Relaxed point defects in NdZnSbO (P4/nmm)

Each is one defect in a periodic cell, named by the atoms that it adds and removes. Nearby atoms may have rearranged, and its site needn't be the most stable one. Unless it was free, the lattice is the bulk crystal's, which may come from another functional.

One interstitial Nd atom (Nd17O16Sb16Zn16, charge +1), loosely relaxed in r2SCAN:
65
Lattice="-8.3412 -8.3412 0 8.3412 -8.3412 0 0 -8.3412 9.569" pbc="T T T"
O -1.036 -15.655 0.031
O -1.035 -11.47 0.038
O -3.107 -9.412 0.035
O 5.234 -9.373 0.032
O -3.115 -13.561 0.069
O -5.21 -11.475 0.087
O -7.308 -9.406 0.064
O 1.035 -9.379 0.068
O -1.012 -7.322 0.069
O 3.131 -7.307 0.083
O 1.044 -5.22 0.101
O -1.014 -3.119 0.068
O 0.992 -13.56 0.159
O 3.144 -11.393 0.195
O -5.199 -7.385 0.193
O -3.034 -5.218 0.23
Nd 0.981 -15.71 1.232
Nd -3.111 -11.475 1.168
Nd 0.986 -11.414 1.238
Nd -3.053 -7.39 1.248
Nd 1.046 -7.325 1.197
Nd 5.232 -7.308 1.162
Nd 1.044 -3.115 1.197
Nd 5.29 -11.389 1.255
Sb -0.902 -13.558 3.017
Sb 3.158 -9.508 3.01
Sb -5.184 -9.267 3.019
Sb -1.176 -5.221 3.005
Sb 3.096 -13.554 3.095
Sb -1.084 -17.706 3.156
Sb -5.189 -13.561 3.171
Sb -1.089 -9.422 3.151
Zn -2.815 -13.56 4.688
Zn 1.071 -17.579 4.766
Zn -0.959 -15.598 4.839
Zn 5.149 -13.556 4.826
Zn -0.951 -11.526 4.84
Zn 3.116 -11.525 4.848
Zn 7.172 -11.479 4.834
Zn -5.217 -11.082 4.778
Zn 1.069 -9.545 4.751
Zn 3.125 -7.703 4.785
Zn -1.175 -7.31 4.828
Zn 0.612 -5.226 4.782
Zn 3.113 -15.584 4.854
Zn 1.081 -13.565 4.898
Zn 5.171 -9.49 4.902
Zn -3.173 -9.291 4.906
Nd -5.336 -13.554 6.037
Sb 0.948 -19.668 6.489
Sb -3.077 -15.678 6.535
Sb -3.071 -11.444 6.532
Sb 0.936 -7.468 6.49
Sb 1.061 -15.629 6.604
Sb 5.164 -15.588 6.603
Sb 1.069 -11.495 6.6
Sb 5.16 -11.529 6.605
Nd -1.023 -21.903 8.528
Nd -5.21 -17.74 8.544
Nd -1.027 -17.728 8.476
Nd 3.131 -17.723 8.538
Nd 3.133 -13.561 8.531
Nd -1.027 -9.399 8.473
Nd -1.018 -13.561 8.569
Nd -5.16 -13.56 9.027

One interstitial Nd atom (Nd17O16Sb16Zn16, charge +2, atomic moments summing to 0.6 μB), loosely relaxed in r2SCAN:
65
Lattice="-8.3412 -8.3412 0 8.3412 -8.3412 0 0 -8.3412 9.569" pbc="T T T"
O -1.041 -15.655 0.039
O -1.042 -11.467 0.039
O -3.11 -9.411 0.04
O 5.232 -9.369 0.039
O -3.126 -13.561 0.064
O -5.209 -11.479 0.07
O -7.308 -9.405 0.062
O 1.033 -9.375 0.063
O -1.013 -7.322 0.066
O 3.132 -7.301 0.068
O 1.051 -5.219 0.081
O -1.013 -3.117 0.063
O 0.977 -13.561 0.187
O 3.142 -11.38 0.222
O -5.2 -7.399 0.22
O -3.021 -5.219 0.256
Nd 0.974 -15.718 1.243
Nd -3.117 -11.478 1.159
Nd 0.974 -11.403 1.244
Nd 1.048 -7.316 1.179
Nd 5.224 -7.303 1.158
Nd 1.047 -3.122 1.179
Nd 5.299 -11.381 1.259
Nd -3.043 -7.398 1.259
Sb -0.927 -13.562 3.009
Sb 3.151 -9.477 3.01
Sb -5.195 -9.302 3.013
Sb -1.146 -5.217 2.991
Sb -1.074 -17.704 3.128
Sb 3.097 -13.56 3.098
Sb -1.076 -9.418 3.129
Sb -5.2 -13.563 3.216
Zn 1.057 -17.601 4.743
Zn -2.805 -13.558 4.709
Zn 1.059 -9.532 4.737
Zn -0.963 -15.607 4.819
Zn 5.162 -13.561 4.809
Zn -0.962 -11.518 4.823
Zn 3.12 -11.518 4.849
Zn 7.179 -11.474 4.805
Zn -5.224 -11.086 4.801
Zn 3.122 -7.699 4.806
Zn -1.165 -7.304 4.8
Zn 0.616 -5.223 4.784
Zn 3.116 -15.6 4.857
Zn 1.072 -13.566 4.877
Zn 5.188 -9.475 4.857
Zn -3.157 -9.306 4.854
Nd -5.318 -13.562 6.134
Sb 0.938 -19.681 6.508
Sb -3.072 -15.682 6.544
Sb -3.074 -11.439 6.545
Sb 0.938 -7.448 6.5
Sb 1.05 -15.642 6.584
Sb 5.185 -15.612 6.583
Sb 1.056 -11.488 6.581
Sb 5.185 -11.509 6.583
Nd -1.028 -21.902 8.544
Nd -1.032 -17.726 8.481
Nd 3.133 -13.561 8.51
Nd -1.031 -9.396 8.479
Nd -5.21 -17.736 8.551
Nd 3.132 -17.727 8.551
Nd -1.022 -13.561 8.576
Nd -5.164 -13.56 9.11

One interstitial Zn atom (Nd16O16Sb16Zn17, charge +2), loosely relaxed in r2SCAN:
65
Lattice="-8.3412 -8.3412 0 8.3412 -8.3412 0 0 -8.3412 9.569" pbc="T T T"
O 3.134 -7.368 0.034
O 5.242 -5.259 0.006
Nd 1.035 -15.683 1.046
Nd -3.119 -7.344 1.049
Nd -3.097 -11.487 1.064
Nd 1.045 -11.493 1.072
Nd 5.211 -11.498 1.073
Nd 1.024 -7.362 1.103
Nd 5.235 -7.364 1.103
Nd 1.015 -3.147 1.069
Sb -1.133 -13.581 2.919
Sb -5.206 -9.658 2.862
Sb -0.933 -5.248 2.917
Sb -1.03 -17.678 2.987
Sb -5.219 -13.655 3.021
Sb 3.122 -13.609 2.973
Sb -1.047 -9.331 3.003
Sb 3.132 -9.54 3.081
Zn 3.112 -15.992 4.386
Zn 1.076 -17.792 4.638
Zn 0.826 -13.446 4.586
Zn 5.42 -13.43 4.556
Zn -1.12 -11.457 4.613
Zn 7.383 -11.459 4.598
Zn -3.162 -9.416 4.644
Zn -3.148 -13.567 4.736
Zn 3.111 -7.399 4.74
Zn -3.064 -17.703 4.765
Zn -1.062 -15.61 4.773
Zn -5.218 -11.592 4.819
Zn 0.992 -9.388 4.768
Zn -1.044 -7.252 4.782
Zn 1.066 -5.231 4.764
Zn 3.13 -11.366 5.003
Zn 3.118 -13.863 5.627
Sb 1.147 -15.621 6.362
Sb 5.086 -15.585 6.372
Sb 1.006 -19.776 6.462
Sb -3.14 -15.617 6.489
Sb 0.896 -11.509 6.477
Sb 5.381 -11.497 6.458
Sb -3.089 -11.421 6.453
Sb 1.035 -7.3 6.497
Nd -1.027 -21.921 8.427
Nd 3.135 -17.756 8.425
Nd -5.207 -17.746 8.408
Nd -1.03 -17.748 8.406
Nd -5.207 -13.577 8.401
Nd -1.048 -13.582 8.432
Nd -1.043 -9.411 8.409
Nd 3.133 -13.597 8.591
O 1.052 -21.919 9.531
O -1.022 -19.828 9.53
O 3.134 -19.84 9.518
O -3.12 -17.755 9.495
O 1.049 -17.755 9.521
O 5.212 -17.757 9.528
O -5.208 -15.672 9.527
O -1.032 -15.674 9.503
O 7.298 -15.673 9.504
O -3.14 -13.582 9.533
O -1.051 -11.49 9.533
O 3.135 -11.476 9.521
O 1.039 -9.415 9.498
O 1.015 -13.602 9.563

One interstitial Zn atom (Nd16O16Sb16Zn17, charge +1, atomic moments summing to 0.5 μB), loosely relaxed in r2SCAN:
65
Lattice="-8.3412 -8.3412 0 8.3412 -8.3412 0 0 -8.3412 9.569" pbc="T T T"
O 3.135 -7.373 0.007
Nd 1.042 -15.685 1.05
Nd -3.099 -11.494 1.056
Nd 1.053 -11.5 1.07
Nd 5.199 -11.502 1.074
Nd 1.036 -7.358 1.092
Nd 5.223 -7.359 1.092
Nd -3.127 -7.347 1.052
Nd 1.02 -3.152 1.064
Sb -1.123 -13.594 2.926
Sb -5.201 -9.646 2.899
Sb -0.953 -5.253 2.922
Sb -1.034 -17.705 2.952
Sb -5.217 -13.657 3.008
Sb 3.129 -13.628 2.979
Sb -1.042 -9.363 2.957
Sb 3.13 -9.55 3.088
Zn 3.123 -15.986 4.448
Zn 0.844 -13.438 4.603
Zn 5.414 -13.426 4.597
Zn -1.118 -11.46 4.617
Zn 7.367 -11.458 4.606
Zn 1.054 -17.782 4.651
Zn -3.054 -17.691 4.738
Zn -1.063 -15.641 4.745
Zn -3.149 -13.569 4.73
Zn -3.12 -9.414 4.663
Zn 0.98 -9.368 4.741
Zn 3.117 -7.393 4.736
Zn -1.033 -7.288 4.741
Zn 1.068 -5.232 4.75
Zn -5.22 -11.598 4.814
Zn 3.115 -11.3 5.135
Zn 3.124 -13.825 5.681
Sb 1.096 -15.636 6.359
Sb 5.154 -15.605 6.366
Sb 1.007 -19.796 6.457
Sb -3.126 -15.622 6.478
Sb 0.86 -11.456 6.489
Sb -3.101 -11.446 6.451
Sb 5.385 -11.444 6.477
Sb 1.028 -7.299 6.482
Nd -1.023 -21.921 8.422
Nd -5.208 -17.751 8.401
Nd 3.135 -17.758 8.406
Nd -1.021 -17.745 8.41
Nd -5.207 -13.583 8.394
Nd -1.053 -13.579 8.429
Nd -1.05 -9.41 8.416
Nd 3.132 -13.583 8.578
O 1.056 -21.927 9.527
O -1.013 -19.832 9.529
O 3.132 -19.843 9.501
O -3.12 -17.755 9.494
O 1.06 -17.757 9.515
O 5.197 -17.762 9.524
O -5.208 -15.671 9.516
O -1.033 -15.671 9.509
O 7.296 -15.67 9.511
O -3.146 -13.586 9.53
O -1.059 -11.492 9.538
O 3.134 -11.465 9.523
O 1.036 -9.414 9.497
O 1.007 -13.6 9.55
O 5.251 -13.598 9.559

O in place of one Nd atom (Nd15O17Sb16Zn16, charge -3), relaxed in r2SCAN:
64
Lattice="-8.3412 -8.3412 0 8.3412 -8.3412 0 0 -8.3412 9.569" pbc="T T T"
O -1.092 -11.417 0.022
O -3.182 -9.415 0.041
O -1.059 -7.284 0.005
O -3.191 -5.193 0.021
O -1.099 -3.177 0.018
Nd 1.027 -11.451 1.046
Nd 5.144 -11.431 1.027
Nd -3.185 -11.508 1.082
Nd 1.001 -7.299 1.091
Nd 5.161 -7.31 1.071
Nd 0.998 -3.158 1.087
Nd -3.303 -7.301 1.155
Sb -1.041 -13.605 2.85
Sb -1.091 -17.722 2.893
O 3.597 -15.059 2.916
Sb -5.229 -9.834 3.047
Sb -1.056 -9.357 3.031
Sb -5.268 -13.763 3.138
Sb 3.193 -13.045 3.105
Sb -1.071 -5.241 3.072
Sb 3.059 -9.61 3.195
Zn 0.984 -17.745 4.589
Zn 3.167 -15.993 4.554
Zn -1.031 -15.643 4.601
Zn 1.017 -13.39 4.583
Zn -1.146 -11.562 4.565
Zn 7.211 -11.409 4.648
Zn -3.055 -17.745 4.733
Zn -3.046 -13.562 4.666
Zn -3.156 -9.469 4.725
Zn 5.211 -13.367 4.843
Zn -1.067 -7.313 4.825
Zn 0.975 -5.201 4.835
Zn 0.927 -9.359 4.859
Zn 3.113 -7.441 4.898
Zn -5.258 -11.691 4.951
Zn 3.088 -11.369 5.305
Sb 1.121 -15.543 6.229
Sb -3.024 -15.627 6.436
Sb 5.094 -15.592 6.371
Sb 0.882 -19.715 6.471
Sb -3.083 -11.504 6.508
Sb 0.772 -11.488 6.522
Sb 1.004 -7.28 6.578
Sb 5.328 -11.379 6.651
Nd 3.086 -17.697 8.356
Nd -5.295 -13.592 8.434
Nd 3.091 -13.555 8.4
Nd -1.013 -21.932 8.526
Nd -5.314 -17.684 8.491
Nd -1.127 -17.693 8.493
Nd -1.123 -13.563 8.478
Nd -1.014 -9.325 8.513
O -5.06 -15.633 9.338
O 1.037 -21.671 9.413
O 7.025 -15.634 9.414
O 1.01 -9.625 9.436
O 3.104 -19.736 9.45
O 1.015 -17.676 9.509
O 5.113 -17.712 9.512
O 3.065 -15.642 9.526
O 1.006 -13.596 9.526
O 5.118 -13.557 9.545
O 3.098 -11.54 9.528

O in place of one Nd atom (Nd15O17Sb16Zn16, charge -5), loosely relaxed in r2SCAN:
64
Lattice="-8.3412 -8.3412 0 8.3412 -8.3412 0 0 -8.3412 9.569" pbc="T T T"
O -5.102 -11.538 0.002
O 3.239 -11.416 0.029
O -3.041 -9.402 0.033
O -3.034 -5.214 -0.001
O -1.016 -11.411 0.107
O 3.155 -7.318 0.089
O 5.221 -9.438 0.2
O -3.138 -13.474 0.337
O -0.853 -15.682 0.643
Nd 1.088 -3.163 1.024
Nd 1.124 -11.436 1.143
Nd -3.106 -7.305 1.116
Nd 1.064 -7.293 1.117
Nd 5.297 -11.514 1.154
Nd -3.094 -11.405 1.241
Nd 5.301 -7.319 1.227
Sb -5.363 -9.506 2.784
Sb 3.151 -13.467 2.876
Sb -1.002 -17.839 3.057
Sb -0.987 -13.496 3.062
Sb -0.934 -9.361 3.117
Sb -0.971 -5.245 3.11
Sb -5.256 -13.591 3.178
Sb 3.113 -9.379 3.23
Zn 3.059 -15.691 4.314
Zn -3.267 -9.423 4.48
Zn -0.978 -15.662 4.639
Zn 1.106 -17.742 4.72
Zn 5.152 -13.616 4.717
Zn 1.152 -13.502 4.673
Zn -3.058 -13.524 4.789
Zn 3.282 -11.585 4.847
Zn -5.139 -11.379 4.775
Zn 5.315 -9.542 4.811
Zn -0.989 -19.825 4.871
Zn -7.312 -13.526 4.918
Zn -0.98 -11.489 4.856
Zn -1.156 -7.321 4.938
Zn -5.252 -15.627 4.991
Zn 1.048 -9.337 4.986
Sb 4.86 -15.772 6.259
Sb 1.124 -15.613 6.377
Sb 1.159 -19.74 6.548
Sb -3.013 -15.702 6.469
Sb 1.174 -11.526 6.529
Sb -3.077 -11.412 6.535
Sb 5.337 -11.622 6.645
Sb 0.949 -7.235 6.677
O 5.92 -15.488 8.297
Nd -1.001 -13.553 8.415
Nd -0.997 -17.769 8.483
Nd -5.193 -17.713 8.501
Nd 3.255 -17.697 8.519
Nd -5.209 -13.583 8.53
Nd 3.337 -13.633 8.528
Nd -0.993 -9.074 8.742
Nd -0.976 -22.114 8.868
O -4.922 -15.652 9.404
O 1.133 -9.644 9.392
O 1.174 -21.657 9.532
O 1.109 -13.62 9.508
O 1.102 -17.687 9.556
O -0.989 -15.645 9.554
O -1.028 -11.523 9.55

O in place of one Zn atom (Nd16O17Sb16Zn15, charge -2), relaxed in r2SCAN:
64
Lattice="-8.3412 -8.3412 0 8.3412 -8.3412 0 0 -8.3412 9.569" pbc="T T T"
O 1.083 -13.522 0.026
O -7.231 -9.356 0.03
O -3.205 -9.358 0.029
O -3.173 -5.18 0.032
O 1.059 -5.231 0.002
O 5.191 -5.234 0.005
O -1.034 -3.121 0.037
O -1.034 -15.626 0.085
O -1.039 -11.453 0.058
O 1.048 -9.341 0.054
O 5.205 -9.338 0.051
O -1.054 -7.288 0.083
O 3.132 -7.269 0.062
Nd -3.167 -11.472 1.069
Nd 1.06 -11.442 1.14
Nd 5.191 -11.44 1.132
Nd 1.065 -3.13 1.083
Nd 1.225 -15.605 1.188
Nd -3.32 -7.268 1.184
Nd 1.023 -7.274 1.164
Nd 5.226 -7.27 1.17
O -5.214 -7.891 2.445
Sb -0.978 -17.699 3.051
Sb -0.998 -13.563 3.054
Sb 3.128 -13.282 3.105
Sb -5.212 -9.823 3.127
Sb -1.1 -9.361 3.052
Sb 3.133 -9.177 3.142
Sb -1.076 -5.228 3.059
Sb -5.216 -13.278 3.237
Zn -1.013 -11.47 4.709
Zn 7.274 -11.462 4.705
Zn -3.058 -17.702 4.777
Zn -0.957 -15.638 4.821
Zn 1.191 -13.668 4.823
Zn 5.079 -13.676 4.803
Zn -3.018 -13.561 4.806
Zn -3.211 -9.442 4.841
Zn 0.987 -9.353 4.773
Zn -1.137 -7.309 4.835
Zn 0.937 -5.208 4.825
Zn 1.132 -17.784 4.858
Zn -5.219 -15.483 4.902
Zn 3.126 -11.291 4.883
Zn -5.217 -11.573 5.347
Sb 1.115 -15.706 6.519
Sb 5.125 -15.704 6.51
Sb -3.079 -15.641 6.529
Sb 0.988 -11.463 6.528
Sb 5.275 -11.476 6.522
Sb 0.988 -7.294 6.537
Sb 0.865 -19.832 6.642
Sb -2.953 -11.497 6.629
Nd -5.218 -17.727 8.366
Nd 3.126 -13.598 8.396
Nd -5.213 -13.484 8.393
Nd -1.019 -21.925 8.521
Nd -1.055 -17.674 8.532
Nd 3.129 -17.664 8.469
Nd -1.061 -13.594 8.517
Nd -1.021 -9.332 8.529
O -5.213 -15.578 9.354
O 3.132 -19.749 9.546
O 3.126 -11.496 9.464

O in place of one Zn atom (Nd16O17Sb16Zn15, charge -4), loosely relaxed in r2SCAN:
64
Lattice="-8.3412 -8.3412 0 8.3412 -8.3412 0 0 -8.3412 9.569" pbc="T T T"
O -1.003 -11.522 0.002
O -5.197 -7.335 0.029
O 1.057 -1.089 0.017
O -1.012 -15.67 0.095
O 1.057 -13.608 0.103
O 1.043 -9.426 0.123
O -1.037 -7.333 0.08
O 3.125 -7.327 0.095
O 1.047 -5.253 0.065
Nd -3.14 -11.507 1.031
Nd 5.241 -11.465 1.047
Nd 1.052 -3.148 1.148
Nd 1.068 -11.512 1.163
Nd -3.133 -7.327 1.154
Nd 1.033 -7.321 1.187
Nd 5.222 -7.334 1.168
Nd 1.072 -15.682 1.262
Sb 3.481 -13.419 2.909
Sb -1.069 -17.849 3.013
Sb -1.406 -13.324 3.048
Sb -5.072 -9.562 2.965
Sb -0.993 -9.358 3.146
Sb 3.102 -9.379 3.139
Sb -1.064 -5.219 3.132
Sb -5.184 -13.625 3.158
O 0.895 -15.253 3.518
Zn 1.103 -13.36 4.059
Zn 1.811 -16.603 4.567
Zn -0.848 -15.633 4.594
Zn -3.063 -17.757 4.767
Zn 3.217 -11.524 4.788
Zn -5.276 -11.447 4.848
Zn -3.185 -9.323 4.813
Zn 1.028 -5.285 4.824
Zn -0.981 -19.754 4.852
Zn -5.209 -15.686 4.902
Zn 5.154 -13.625 4.923
Zn -1.146 -11.407 4.906
Zn 1.052 -9.448 4.892
Zn -1.068 -7.281 4.89
Zn -3.188 -13.534 5.003
Sb 1.063 -11.693 6.4
Sb 1.047 -19.887 6.545
Sb -3.045 -15.711 6.519
Sb 5.152 -15.686 6.575
Sb 5.227 -11.469 6.6
Sb 1.035 -7.357 6.625
Sb -3.184 -11.419 6.654
Sb 0.978 -15.73 6.788
Nd 3.077 -17.714 8.448
Nd -1.004 -13.623 8.443
Nd 3.104 -13.646 8.43
Nd -1.001 -21.968 8.482
Nd -5.207 -17.749 8.469
Nd -0.982 -17.748 8.476
Nd -5.226 -13.592 8.487
Nd -1.026 -9.374 8.487
O -3.101 -13.599 9.525
O 5.206 -13.619 9.54
O -0.983 -11.511 9.527
O 3.103 -11.525 9.531
O 3.118 -19.817 9.554
O -3.119 -17.736 9.563
O 5.204 -17.705 9.557

Sb in place of one O atom (Nd16O15Sb17Zn16, charge -1), relaxed in r2SCAN:
64
Lattice="-8.3412 -8.3412 0 8.3412 -8.3412 0 0 -8.3412 9.569" pbc="T T T"
O 0.915 -13.427 0.044
O -1.033 -11.455 0.002
O 3.145 -11.372 0.013
O 5.199 -9.36 0.011
Sb -5.336 -7.294 0.047
O 7.206 -7.3 0.038
O 5.2 -5.234 0.012
O 3.148 -3.226 0.016
O -1.031 -3.139 -0.001
O 0.934 -1.184 0.014
Nd -3.098 -11.461 1.117
Nd 1.033 -11.457 1.12
Nd 5.244 -11.472 1.112
Nd 1.085 -7.296 1.097
Nd 1.034 -3.138 1.119
Nd -2.753 -7.299 1.237
Nd 5.153 -7.298 1.15
Nd 0.573 -15.625 1.508
Sb 3.144 -13.544 2.879
Sb -5.213 -9.388 2.878
Sb -0.959 -9.378 3.046
Sb -0.972 -5.201 3.039
Sb -1.137 -17.78 3.121
Sb -1.149 -13.496 3.134
Sb -5.205 -13.572 3.168
Sb 3.135 -9.359 3.164
Zn 3.161 -15.639 4.614
Zn 5.18 -13.575 4.647
Zn 1.118 -13.538 4.646
Zn -3.167 -9.365 4.626
Zn 1.111 -17.749 4.659
Zn 3.15 -11.595 4.757
Zn 7.298 -11.518 4.793
Zn -1.032 -11.408 4.79
Zn -5.199 -11.342 4.761
Zn -0.943 -7.286 4.822
Zn -3.154 -17.666 4.917
Zn -1.19 -15.647 4.873
Zn -3.156 -13.613 4.94
Zn 1.05 -9.314 4.869
Zn 1.034 -5.274 4.854
Zn -5.227 -15.632 4.955
Sb 1.088 -15.641 6.366
Sb 5.2 -15.644 6.405
Sb 1.026 -19.769 6.483
Sb 5.259 -11.558 6.494
Sb 1.031 -11.518 6.477
Sb -3.077 -11.373 6.49
Sb -3.16 -15.648 6.713
Sb 1.02 -7.291 6.66
Nd -5.182 -18.106 8.207
Nd -5.165 -13.172 8.202
Nd -1.011 -17.763 8.409
Nd 3.155 -17.686 8.418
Nd 3.157 -13.592 8.419
Nd -1.009 -13.514 8.406
Nd -1.018 -21.882 8.477
Nd -1.015 -9.395 8.474
O -2.996 -17.824 9.54
O 1.078 -17.706 9.539
O -0.912 -15.637 9.469
O 1.079 -13.569 9.54
O -3 -13.446 9.525
O 3.14 -15.639 9.552

Sb in place of one Nd atom (Nd15O16Sb17Zn16, charge -2), loosely relaxed in r2SCAN:
64
Lattice="-8.3412 -8.3412 0 8.3412 -8.3412 0 0 -8.3412 9.569" pbc="T T T"
O -3.072 -9.442 0.014
O -1.023 -7.296 0.005
O 3.127 -7.254 0.047
O -3.097 -5.194 0.041
O -1.06 -3.158 0.013
O 3.095 -11.458 0.112
O 1 -9.371 0.064
O 5.215 -9.356 0.08
Nd -3.107 -11.497 1.129
Nd 5.222 -11.472 1.15
Nd -3.124 -7.33 1.103
Nd 1.03 -7.275 1.149
Nd 5.231 -7.26 1.134
Nd 1.071 -3.131 1.081
Sb 0.652 -15.367 1.199
Nd 0.99 -11.477 1.161
Sb -0.905 -17.713 2.901
Sb 3.126 -13.649 2.937
Sb -1.013 -13.611 2.994
Sb -5.171 -9.47 3.044
Sb -5.103 -13.593 3.144
Sb 3.121 -9.387 3.063
Sb -0.999 -5.252 3.071
Sb -1.046 -9.449 3.167
Zn -3.01 -17.612 4.606
Zn 1.07 -17.705 4.731
Zn -1.043 -15.66 4.72
Zn 3.089 -15.684 4.717
Zn 1.044 -13.543 4.69
Zn 5.18 -13.522 4.695
Zn 3.063 -11.569 4.668
Zn 7.318 -11.447 4.731
Zn -7.236 -13.538 4.788
Zn 1.071 -9.358 4.845
Zn -5.196 -15.684 4.873
Zn -3.022 -13.358 4.944
Zn -5.165 -11.483 4.852
Zn -3.167 -9.417 4.85
Zn -1.036 -7.315 4.859
Zn -1.246 -11.552 4.955
Sb 5.176 -11.373 6.378
Sb 1.011 -19.766 6.51
Sb -3.05 -15.598 6.483
Sb 1.046 -15.634 6.491
Sb 5.158 -15.572 6.492
Sb 1.008 -11.517 6.461
Sb 1.048 -7.258 6.569
Sb -3.291 -11.325 6.786
Nd -1.067 -21.837 8.342
Nd -1.036 -17.709 8.444
Nd 3.133 -13.553 8.433
Nd -1.055 -13.542 8.44
Nd -5.213 -17.711 8.462
Nd -5.197 -13.576 8.525
Nd -1.018 -9.426 8.454
Nd 3.117 -17.716 8.553
O -4.933 -15.654 9.346
O 1.05 -9.661 9.321
O -1.039 -19.814 9.531
O 7.315 -15.598 9.493
O 5.231 -13.558 9.52
O 0.967 -21.892 9.55
O -5.146 -19.864 9.567
O 1.047 -13.572 9.562

Sb in place of one Nd atom (Nd15O16Sb17Zn16, charge -4), loosely relaxed in r2SCAN:
64
Lattice="-8.3412 -8.3412 0 8.3412 -8.3412 0 0 -8.3412 9.569" pbc="T T T"
O -3.108 -13.578 0.046
O -3.081 -9.431 0.032
O 5.234 -9.354 0.047
O -1.019 -7.298 0.016
O -3.083 -5.163 0.031
O -5.172 -11.524 0.102
O 3.164 -11.414 0.099
O 1.007 -9.365 0.056
O 3.126 -7.295 0.096
O 1.01 -5.232 0.054
Nd 1.026 -11.497 1.097
Nd -3.131 -7.297 1.088
Nd 1.031 -3.101 1.098
Nd -3.093 -11.488 1.164
Nd 5.248 -11.447 1.162
Nd 1.02 -7.298 1.171
Nd 5.272 -7.293 1.156
Sb 0.6 -15.613 1.299
Sb -0.871 -17.604 2.856
Sb -0.903 -13.635 2.881
Sb 3.181 -13.575 2.959
Sb -5.14 -9.369 2.971
Sb -5.113 -13.577 3.131
Sb -1.015 -9.437 3.142
Sb 3.224 -9.363 3.124
Sb -1.023 -5.155 3.136
Zn -2.909 -17.808 4.747
Zn 1.084 -17.703 4.665
Zn -1.056 -15.627 4.692
Zn 3.062 -15.634 4.72
Zn 1.072 -13.58 4.672
Zn 3.144 -11.533 4.739
Zn -5.201 -11.413 4.75
Zn -7.242 -13.554 4.814
Zn 5.165 -13.5 4.797
Zn -2.932 -13.444 4.803
Zn -3.164 -9.431 4.809
Zn 1.107 -9.406 4.822
Zn -1.07 -7.293 4.82
Zn -5.194 -15.643 4.911
Zn -1.27 -11.575 4.923
Zn 7.065 -11.345 4.9
Sb 0.964 -19.725 6.422
Sb 0.974 -11.566 6.431
Sb -3.029 -15.644 6.479
Sb 1.035 -15.644 6.509
Sb 5.138 -15.636 6.493
Sb 1.016 -7.305 6.553
Sb 4.995 -11.57 6.704
Sb -3.342 -11.361 6.716
Nd -1.054 -21.83 8.373
Nd -1.056 -17.724 8.433
Nd -1.055 -13.553 8.438
Nd -1.041 -9.442 8.391
Nd -5.208 -17.727 8.486
Nd 3.131 -17.711 8.535
Nd -5.21 -13.556 8.487
Nd 3.135 -13.562 8.528
O 1.018 -21.604 9.258
O -4.89 -15.64 9.278
O 1.028 -9.688 9.256
O 7.333 -15.63 9.444
O -1.069 -19.782 9.545
O -1.069 -11.497 9.549

Sb in place of one Nd atom (Nd15O16Sb17Zn16, charge -6), relaxed in r2SCAN:
64
Lattice="-8.3412 -8.3412 0 8.3412 -8.3412 0 0 -8.3412 9.569" pbc="T T T"
O -3.199 -13.522 0.11
O -5.193 -11.523 0.109
O -1.096 -11.418 0.079
O 3.149 -11.427 0.106
O -3.113 -9.432 0.058
O 1.019 -9.366 0.053
O 5.142 -9.427 0.104
O -1.037 -7.307 0.052
O 3.1 -7.31 0.056
O -3.114 -5.175 0.065
O 1.017 -5.242 0.064
O -1.096 -3.191 0.082
Nd 1.024 -11.489 1.127
Nd -3.187 -7.302 1.082
Nd 1.023 -3.112 1.131
Nd -3.143 -11.466 1.216
Nd 5.198 -11.476 1.215
Nd 1.021 -7.306 1.157
Nd 5.218 -7.303 1.153
Sb 1.068 -15.653 1.492
Sb -0.855 -17.581 2.798
Sb -0.88 -13.676 2.815
Sb 3.068 -13.639 2.888
Sb -5.287 -9.278 2.866
Sb -5.17 -13.579 3.18
Sb -1.058 -9.395 3.168
Sb 3.177 -9.348 3.191
Sb -1.057 -5.188 3.162
Zn -1.001 -15.638 4.633
Zn -2.896 -17.831 4.729
Zn 1.06 -17.719 4.653
Zn 3.028 -15.64 4.698
Zn 1.056 -13.606 4.651
Zn -2.921 -13.445 4.736
Zn -5.045 -11.354 4.745
Zn -1.186 -19.661 4.805
Zn 5.094 -13.432 4.785
Zn -1.178 -11.611 4.799
Zn 3.299 -11.574 4.756
Zn -3.259 -9.525 4.771
Zn -7.285 -13.577 4.877
Zn 1.055 -9.4 4.882
Zn -1.07 -7.288 4.882
Zn -5.223 -15.627 4.993
Sb 1.064 -19.721 6.404
Sb 5.068 -15.656 6.419
Sb -2.979 -15.645 6.436
Sb 1.056 -11.601 6.403
Sb 1.003 -15.661 6.522
Sb 0.983 -7.315 6.634
Sb -3.154 -11.472 6.789
Sb 5.177 -11.501 6.796
Nd -1.092 -21.889 8.484
Nd -5.228 -17.765 8.461
Nd -1.075 -17.754 8.478
Nd 3.137 -17.752 8.503
Nd -5.225 -13.526 8.463
Nd -1.075 -13.542 8.486
Nd 3.135 -13.547 8.513
Nd -1.093 -9.408 8.481
O -4.831 -15.645 9.13
O 1.016 -21.499 9.21
O 6.881 -15.646 9.231
O 1.014 -9.8 9.199
